Relaxed structures: amorphous Bi39Pb24Te37 oxide

A learned potential made each cell by melting and quenching, and DFT then relaxed it at 0 K.

A cell of the glass, with its volume free (Bi16O64Pb10Te15), relaxed in r2SCAN+rVV10:
105
Lattice="12.2438 0 0 0 12.2438 0 0 0 12.2438" pbc="T T T"
O 4.147 0.017 0.029
Bi 3.569 2.289 0.132
O 6.305 2.727 0.053
Bi 7.492 7.735 0.094
O 8.558 3.917 0.393
Bi 11.616 7.93 0.536
O 11.966 5.588 0.687
O 8.339 9.688 0.884
Bi 8.022 1.544 1.019
Te 6.478 4.366 1.035
Te 3.659 8.056 1.048
O 5.584 8.481 0.99
Pb 1.469 10.638 1.009
O 1.437 8.346 1.083
O 4.559 4.351 1.287
Bi 5.474 11.411 1.391
Te 0.757 4.209 1.475
Pb 11.338 0.749 1.594
O 11.27 9.895 1.676
O 3.489 9.823 1.773
O 1.918 1.68 1.895
O 7.875 6.902 2.005
O 6.353 0.996 2.36
O 1.973 5.272 2.459
O 10.612 7.437 2.473
O 10.291 2.495 2.687
Te 9.437 5.94 2.713
Bi 9.389 9.648 2.692
O 9.198 11.861 2.88
O 1.299 11.453 3.132
O 3.916 0.052 3.326
Pb 3.933 4.878 3.464
Te 2.358 1.143 3.617
O 4.457 7.893 3.724
O 3.696 2.576 3.925
O 11.164 4.899 4.035
O 1.521 8.704 4.002
Te 6.284 8.26 4.103
O 8.566 3.873 4.325
Te 0.832 6.967 4.312
Bi 12.152 10.397 4.346
O 8.904 6.635 4.378
Bi 3.459 9.935 4.402
Pb 5.604 1.252 4.467
Te 10.352 3.248 4.464
O 11.184 0.226 4.635
O 5.797 10.024 4.658
Te 9.294 0.229 4.752
O 2.291 6.154 5.164
O 9.078 10.726 5.396
O 6.347 7.384 5.741
O 12.231 7.639 5.91
O 1.075 10.99 5.949
Bi 8.221 5.476 6.075
O 4.191 11.532 6.232
O 3.432 8.894 6.345
O 9.913 4.111 6.64
Bi 3.713 6.765 6.921
O 9.736 0.586 6.976
Te 3.151 0.809 7.059
O 9.647 6.767 7.075
Pb 12.163 0.567 7.217
Bi 11.604 5.845 7.214
Bi 5.419 10.112 7.3
O 6.979 11.872 7.38
Pb 1.4 9.319 7.513
O 4.757 1.486 7.69
Bi 8.941 11.016 7.743
O 4.434 4.422 7.94
O 1.846 6.679 8.011
O 2.248 2.471 8.093
O 7.314 2.745 8.315
O 2.349 11.933 8.341
Pb 9.495 2.71 8.429
O 11.49 10.864 8.352
O 4.174 8.297 8.675
O 6.315 6.516 8.915
Bi 6.287 0.83 9.089
Te 3.074 3.891 9.082
O 11.36 6.425 9.247
O 5.126 11.043 9.243
Pb 9.21 7.279 9.279
O 11.795 0.984 9.608
Bi 6.474 4.436 9.625
O 8.646 4.98 9.606
O 8.55 12.183 9.653
Te 5.059 7.47 10.115
Pb 1.429 6.877 10.205
O 0.6 9.216 10.204
Te 11.809 10.791 10.232
O 4.16 2.879 10.264
O 3.908 6.023 10.29
Pb 3.239 11.042 10.419
Te 0.447 2.299 10.608
O 10.16 9.913 10.565
O 1.842 1.214 11.246
Te 8.44 11.024 11.271
Bi 10.024 4.724 11.374
O 3.491 8.543 11.443
O 6.439 5.624 11.877
O 9.578 6.732 11.86
O 11.551 2.345 12.113
O 7.006 12.19 12.078
O 1.825 3.898 12.195
O 9.62 12.162 12.179

A cell of the glass, with its volume free (Bi16O63Pb9Te15), relaxed in r2SCAN+rVV10:
103
Lattice="12.2379 0 0 0 12.2379 0 0 0 12.2379" pbc="T T T"
O 4.151 8.504 0.103
Bi 10.011 10.883 0.262
O 3.998 1.758 0.375
O 1.331 6 0.39
O 5.38 10.679 0.849
O 6.454 6.588 0.928
O 1.698 8.958 0.873
Te 5.369 5.026 1.147
Te 3.424 9.854 1.234
Te 1.493 4.371 1.308
Te 12.182 8.003 1.306
O 10.241 6.899 1.431
O 7.693 9.227 1.421
O 9.421 4.257 1.542
O 6.677 3.803 1.633
O 11.403 9.685 1.644
Pb 10.731 2.212 1.936
O 12.073 4.372 2.107
O 9.846 11.739 2.265
Te 7.794 0.206 2.431
Bi 3.849 1.222 2.608
Te 9.936 5.598 2.761
O 4.092 8.691 2.781
O 6.102 1.172 2.94
O 1.613 1.919 2.926
Bi 6.57 7.536 2.96
O 8.638 1.782 3.061
O 5.249 5.713 3.061
O 4.332 3.173 3.263
O 8.229 6.187 3.299
Pb 11.642 10.973 3.561
Bi 6.515 3.247 3.85
O 1.34 7.791 3.938
O 7.733 11.607 4.097
O 10.713 9.017 4.282
O 11.409 2.202 4.361
Bi 3.512 5.034 4.491
Bi 3.05 8.994 4.6
Te 0.987 1.767 4.696
O 3.816 0.628 4.963
Te 12.038 7.691 5.117
O 4.02 7.216 5.227
Bi 8.776 9.864 5.331
O 1.695 3.338 5.404
O 6.766 7.761 5.393
O 10.271 11.45 5.39
Bi 8.918 0.983 5.605
O 8.877 3.702 5.605
O 5.209 4.43 5.551
Te 5.414 12.196 5.749
O 6.369 1.613 5.808
O 0.489 9.203 6.032
Te 10.543 3.741 6.418
O 0.667 6.619 6.589
Te 5.462 7.451 6.67
O 4.681 9.182 6.785
O 8.043 11.583 6.812
O 3.014 5.104 6.955
O 10.328 2.026 7.234
Pb 4.374 3.108 7.161
O 9.54 9.037 7.272
O 4.806 12.177 7.525
Pb 11.356 10.623 7.647
Te 1.318 4.825 7.718
Bi 1.913 8.197 7.837
Pb 2.325 0.437 7.966
O 10.002 4.606 8.039
Te 8.603 7.469 8.068
O 6.904 8.321 8.115
Bi 8.139 3.561 8.643
O 2.503 10.489 8.636
O 1.945 3.374 8.867
Pb 4.673 9.989 8.944
O 5.216 4.158 9.044
O 0.183 8.739 9.012
Bi 7.906 11.452 9.023
O 1.526 6.187 9.061
O 7.54 5.638 9.176
O 3.689 7.998 9.309
O 0.507 12.142 9.327
O 7.632 1.244 9.441
O 9.993 11.627 9.451
O 9.227 7.934 9.752
O 3.245 1.172 9.917
Te 5.617 5.753 9.946
Pb 11.41 6.927 9.99
Bi 11.083 1.034 10.341
O 8.882 3.475 10.631
Bi 1.101 10.521 10.618
Bi 3.029 3.213 10.735
O 3.874 5.608 11.048
Bi 2.658 7.337 11.132
Bi 4.597 0.247 11.29
O 6.311 4.716 11.418
O 7.548 11.054 11.502
Pb 7.646 1.868 11.637
O 11.78 8.249 11.732
O 3.047 11.06 11.693
Pb 8.601 5.49 11.802
O 11.871 11.831 11.788
O 9.604 0.868 12.039
O 1.184 3.257 12.029
Te 6.646 9.536 12.162

A cell of the glass, with its volume free (Bi14O59Pb10Te14), relaxed in r2SCAN+rVV10:
97
Lattice="12.0333 0 0 0 12.0333 0 0 0 12.0333" pbc="T T T"
O 11.407 2.493 0.119
O 8.328 10.371 0.071
Pb 6.007 0.137 0.246
Bi 10.314 0.519 0.229
O 9.165 4.201 0.594
O 11.797 5.656 0.574
O 6.895 6.196 0.622
Pb 4.773 4.819 0.664
O 2.351 5.092 0.665
O 0.943 11.833 1.164
Bi 2.339 1.39 1.284
Bi 8.866 6.435 1.304
O 1.78 7.658 1.381
O 10.47 9.869 1.405
O 5.857 10.151 1.414
Te 10.625 3.52 1.539
O 4.803 7.66 1.524
O 4.139 0.433 1.895
Te 1.124 5.955 1.863
Te 4.18 9.455 1.869
Bi 0.54 9.662 1.949
Te 8.614 10.161 1.918
O 9.746 1.975 2.15
O 8.155 8.403 2.329
O 6.768 1.122 2.505
O 11.537 7.421 2.764
Te 5.2 1.869 3.218
O 2.046 1.587 3.379
Pb 5.772 7.099 3.448
O 3.833 5.797 3.646
O 4.686 9.046 3.727
O 8.923 4.515 3.822
Pb 8.475 1.854 4.095
O 10.848 9.544 4.291
O 6.344 2.853 4.493
Te 10.837 7.687 4.492
O 8.313 11.486 4.571
O 4.802 0.702 4.656
Bi 2.562 0.031 4.768
Pb 0.281 2.51 4.788
O 1.593 4.494 4.857
Te 3.458 4.473 4.93
O 0.275 0.117 5.217
Te 8.696 5.035 5.581
O 0.259 7.429 5.59
Te 6.841 10.974 5.624
Bi 10.587 11.148 5.948
O 2.352 1.677 6.036
O 10.427 4.612 6.203
Pb 3.97 8.322 6.298
O 8.086 3.492 6.503
O 3.624 5.482 6.5
O 2.174 9.674 6.641
Pb 5.877 2.466 6.735
O 6.908 0.475 6.778
O 7.989 10.189 6.921
O 0.113 2.836 7.168
Pb 0.85 5.277 7.239
O 5.124 10.152 7.198
O 9.87 0.888 7.329
O 11.525 9.913 7.558
Pb 1.221 0.913 7.781
Bi 10.126 2.992 7.842
Te 0.95 8.745 7.75
Bi 7.915 7.945 8.068
O 3.849 0.369 8.321
O 3.519 7.764 8.48
O 9.135 6.172 8.639
Bi 8.186 11.871 8.639
O 7.345 2.086 8.932
Te 4.502 10.721 8.893
Bi 4.372 5.936 8.963
O 11.498 4.703 9.183
O 2.222 2.36 9.322
O 6.32 7.423 9.303
O 8.705 9.402 9.315
O 2.244 5.494 9.384
O 1.535 9.518 9.389
O 6.153 11.302 9.576
Te 4.051 2.098 9.84
O 11.35 7.455 9.803
Te 10.314 5.918 10.114
O 11.02 11.768 10.441
Te 7.825 2.974 10.546
Pb 1.21 11.413 10.732
Bi 1.474 4.108 10.757
Bi 10.219 9.259 10.84
Bi 2.255 8.005 11.047
O 3.834 0.781 11.145
O 8.618 1.36 11.143
O 3.618 3.542 11.077
O 4.518 6.458 11.088
O 6.207 2.879 11.429
O 9.111 7.474 11.503
Bi 6.086 7.936 11.524
O 3.842 9.279 11.714
O 0.706 9.444 11.878

A cell of the glass, with its volume free (Bi16O63Pb9Te15), relaxed in r2SCAN+rVV10:
103
Lattice="12.2592 0 0 0 12.2592 0 0 0 12.2592" pbc="T T T"
O 0.731 5.919 0.044
O 4.676 3.839 0.095
O 0.26 8.879 0.164
Te 0.006 4.185 0.478
O 10.094 7.471 0.475
O 7.505 8.913 0.49
O 7.579 11.697 0.564
Pb 10.425 9.677 0.761
O 4.984 0.572 0.851
O 1.797 3.851 1.1
Te 6.816 0.961 1.293
Bi 2.025 9.327 1.343
Bi 3.534 2.458 1.397
O 4.47 6.106 1.961
O 4.475 9.135 2.288
Te 7.226 9.348 2.378
Pb 9.632 6.585 2.509
O 5.751 2.895 2.637
Bi 6.441 4.916 2.728
O 6.601 7.604 2.847
O 2.337 7.664 2.8
O 9.037 8.854 2.823
O 1.172 0.445 3.031
O 11.695 7.532 3.011
O 6.484 0.272 3.071
Te 4.29 7.518 3.221
O 12.028 10.301 3.39
Te 0.543 6.103 3.59
Te 11.367 12.058 3.635
O 3.786 1.199 3.853
Te 9.614 3.092 4.143
O 8.319 4.434 4.114
O 11.222 5.127 4.072
Bi 4.68 11.054 4.218
O 8.404 1.681 4.449
Te 2.033 1.019 4.632
Bi 6.102 1.822 4.561
O 5.655 5.234 4.592
O 6.749 9.826 4.586
O 9.98 11.175 4.748
Bi 10.684 9.114 4.84
O 12.05 0.527 5.245
O 0.894 6.723 5.314
O 2.518 11.617 5.374
O 5.737 12.182 5.698
O 4.304 9.512 5.756
O 10.125 3.27 5.947
Te 6.633 8.342 5.85
O 8.541 8.34 5.972
Bi 2.134 8.785 5.953
O 12.228 9.498 6.345
Pb 6.782 4.628 6.54
Pb 8 11.384 6.46
Pb 11.496 5.132 6.789
Pb 10.76 1.529 7.249
O 3.088 7.299 7.298
O 6.504 9.438 7.409
O 4.468 4.156 7.523
O 8.508 1.278 7.597
Te 3.842 2.407 7.63
O 1.947 2.662 7.57
O 6.992 6.653 7.613
Bi 0.423 11.18 7.622
Pb 4.553 10.828 7.694
O 2.185 9.904 7.85
O 9.68 5.597 7.977
O 10.387 10.897 7.952
Te 2.153 5.905 8.163
Bi 8.742 7.611 8.438
O 0.521 6.712 8.522
O 6.108 0.424 8.704
O 11.688 3.356 8.678
O 7.037 3.115 8.954
Bi 5.183 7.328 9.202
Te 7.622 1.3 9.301
O 0.855 1.061 9.54
O 3.771 2.178 9.493
O 8.273 11.028 9.52
Te 1.059 2.913 9.566
O 4.336 9.268 9.604
O 0.081 10.615 9.701
Bi 9.442 4.367 9.847
O 2.977 6.291 9.821
Te 10.2 11.002 9.842
O 7.094 8.108 10.104
Bi 2.189 9.166 10.127
O 8.974 6.391 10.287
O 10.044 9.283 10.597
Te 5.791 3.74 10.687
Bi 4.256 0.389 10.914
Pb 6.671 10.263 10.966
O 6.102 1.904 11.122
Bi 11.514 7.162 11.164
O 2.568 10.983 11.203
O 5.321 6.495 11.263
O 0.113 2.784 11.413
O 7.433 4.349 11.416
O 10.87 4.951 11.381
Pb 0.772 0.056 11.602
O 2.703 1.409 11.922
Bi 7.482 6.804 11.864
O 2.993 8.182 12.138
Bi 3.349 5.997 12.193

A cell of the glass, with its volume free (Bi16O64Pb10Te15), relaxed in r2SCAN+rVV10:
105
Lattice="12.3325 0 0 0 12.3325 0 0 0 12.3325" pbc="T T T"
O 2.507 2.016 0.106
O 6.988 1.183 0.182
Pb 8.372 2.949 0.175
O 2.877 11.354 0.166
O 1.066 5.806 0.309
O 4.463 8.739 0.391
O 7.92 8.675 0.39
Te 8.923 10.249 0.475
Pb 0.492 11.005 0.451
O 5.577 3.793 0.717
Te 4.478 10.61 0.779
O 1.278 8.852 0.863
Bi 4.505 1.966 1.009
O 10.577 9.576 0.982
O 11.401 3.549 1.068
Bi 4.464 5.558 1.132
Bi 11.126 1.596 1.831
Te 9.515 6.58 1.9
O 3.313 3.463 2.223
O 8.304 10.793 2.191
Pb 0.35 4.78 2.295
O 6.427 6.169 2.284
Te 2.263 8.348 2.334
O 11.262 6.557 2.541
Pb 7.231 0.459 2.636
O 9.093 1.778 2.574
O 3.324 9.888 2.588
O 0.411 11.729 2.605
Pb 6.748 8.56 2.716
O 8.907 5.019 2.803
O 8.873 7.784 3.196
Te 6.91 4.738 3.429
O 1.048 8.78 3.693
Pb 11.279 9.784 3.824
O 4.939 1.932 3.908
O 11.529 2.791 3.971
O 4.892 4.821 4.045
Te 3.702 3.312 4.146
Bi 1.697 11.869 4.266
Pb 9.255 2.676 4.824
O 7.746 0.568 4.916
O 7.283 5.723 4.936
O 5.679 8.618 4.935
O 1.328 1.483 5.17
Te 0.356 3.229 5.401
Bi 0.483 6.715 5.405
O 11.239 8.064 5.448
O 0.146 11.096 5.431
Te 3.891 8.757 5.517
O 11.472 5.075 5.62
Bi 9.304 6.962 5.705
Te 8.999 11.61 5.761
O 8.417 9.048 5.892
O 10.106 0.813 6.04
O 4.292 3.009 6.27
O 7.157 3.055 6.416
O 4.063 10.414 6.355
Bi 5.841 1.368 6.452
O 11.801 2.679 6.934
Pb 5.801 5.377 6.878
O 4.218 7.491 6.893
Te 6.926 8.959 7.063
Bi 11.941 0.172 7.245
O 7.343 7.136 7.27
O 10.378 10.867 7.299
O 7.839 11.606 7.253
O 0.615 6.621 7.535
O 2.017 8.894 7.505
Te 2.985 2.801 7.818
O 10.008 6.669 7.781
O 3.853 1.177 8.108
Te 8.145 2.972 8.345
Te 0.241 9.085 8.274
Bi 11.609 5.226 8.456
O 6.635 1.829 8.594
O 3.957 4.187 8.631
Pb 3.222 10.727 8.565
O 7.831 9.237 8.745
O 0.717 10.881 8.692
O 7.325 4.604 8.8
Bi 2.969 7.109 8.762
O 10.682 0.491 9.145
Bi 9.284 10.943 9.142
O 5.161 6.479 9.338
Bi 9.041 7.291 9.567
O 2.037 2.532 9.717
O 3.878 8.808 9.731
O 10.301 9.061 9.836
O 1.148 5.376 9.853
O 0.944 8.361 9.874
O 8.671 2.555 10.209
Bi 5.388 4.6 10.322
O 10.777 6.132 10.253
Bi 11.079 2.006 10.511
Bi 6.347 0.453 10.63
Te 2.39 1.008 10.844
Bi 5.651 8.219 10.827
O 4.627 1.586 11.063
O 0.494 0.843 11.261
Te 1.497 4.406 11.407
O 5.442 10.9 11.439
O 3.343 4.863 11.492
Pb 11.973 7.647 11.617
O 5.666 6.284 11.874
O 10.073 1.271 12.227

A cell of the glass, with its volume free (Bi16O64Pb10Te15), relaxed in r2SCAN+rVV10:
105
Lattice="12.277 0 0 0 12.277 0 0 0 12.277" pbc="T T T"
O 8.226 2.164 0.053
Bi 4.458 4.96 0.109
Bi 7.878 7.031 0.471
O 2.16 11.696 0.65
O 5.399 6.698 0.783
O 2.502 5.806 0.947
Bi 8.224 10.881 0.913
O 11.701 0.066 1.265
Bi 9.974 2.144 1.46
Te 1.867 0.927 1.714
O 12.065 5.362 1.745
O 10.141 10.021 1.802
Te 4.834 8.263 1.95
O 4.833 4.054 2.03
O 6.66 8.711 1.959
O 9.092 0.38 2.233
Bi 11.065 7.988 2.172
Te 6.808 3.612 2.256
O 3.653 1.054 2.361
O 8.936 7.178 2.389
Te 1.477 5.565 2.519
Bi 2.1 9.968 2.598
O 4.375 10.229 2.716
O 8.758 3.087 3.005
O 1.36 7.351 2.991
O 1.337 11.964 3.182
O 7.005 5.147 3.33
O 12.256 9.586 3.259
Bi 11.164 11.518 3.302
O 11.414 1.733 3.471
O 6.209 2.338 3.535
Bi 5.613 11.76 3.471
O 4.73 7.441 3.607
Pb 7.976 9.071 3.939
Pb 4.009 2.465 4.125
Bi 9.188 5.92 4.237
O 10.627 7.599 4.339
Pb 8.311 1.461 4.605
O 2.389 9.795 4.701
O 6.231 10.314 4.92
O 4.6 0.47 5.041
Te 11.824 2.716 5.01
Pb 5.686 5.912 4.985
O 7.625 7.171 5.054
Bi 0.536 8.672 5.339
O 12.097 10.744 5.659
O 0.665 1.523 5.878
O 10.217 2.351 5.915
O 7.607 3.247 5.851
Pb 4.523 9.313 6.051
Bi 1.691 11.609 6.291
O 2.271 5.881 6.4
O 9.326 5.286 6.672
Pb 9.726 10.117 6.667
O 4.679 3.838 6.923
Te 2.099 4.134 7.079
O 1.813 9.435 7.206
Pb 5.392 0.691 7.347
Te 8.723 3.618 7.286
O 11.297 8.695 7.376
O 7.712 0.204 7.502
O 0.265 4.247 7.565
Bi 11.479 6.359 7.661
O 4.458 10.966 7.677
O 8.52 8.684 8.07
Te 7.19 7.292 8.167
O 5.803 8.56 8.184
O 7.184 4.33 8.318
O 0.876 11.748 8.281
Bi 2.981 7.014 8.427
O 10.05 11.239 8.564
Pb 11.75 1.392 8.702
Te 5.276 4.156 8.652
O 2.78 4.772 8.749
O 5.233 6.028 8.719
O 0.869 7.202 8.77
Bi 0.468 9.547 8.842
Te 8.509 12.202 9.205
O 1.942 2.147 9.281
O 9.464 1.489 9.415
O 10.478 6.32 9.536
Pb 4.987 10.13 9.687
O 4.714 0.408 10.017
O 7.713 7.165 10.004
O 6.858 1.948 10.078
O 2.545 9.199 10.137
Bi 9.52 8.425 10.225
Pb 2.287 12.272 10.393
Te 1.71 3.322 10.736
O 3.073 6.604 10.689
O 12.133 0.163 10.823
O 12.13 3.204 10.802
Te 8.253 3.531 11.001
Te 5.755 1.171 11.389
Bi 11.312 5.625 11.517
O 6.679 4.417 11.572
O 0.482 7.793 11.65
Te 2.314 8.029 11.664
O 9.661 11.574 11.69
O 6.592 11.841 11.805
O 2.352 1.964 11.927
O 8.127 9.064 11.866
Te 11.481 11.203 12.044
O 10.031 7.269 12.062
O 9.466 4.56 12.191
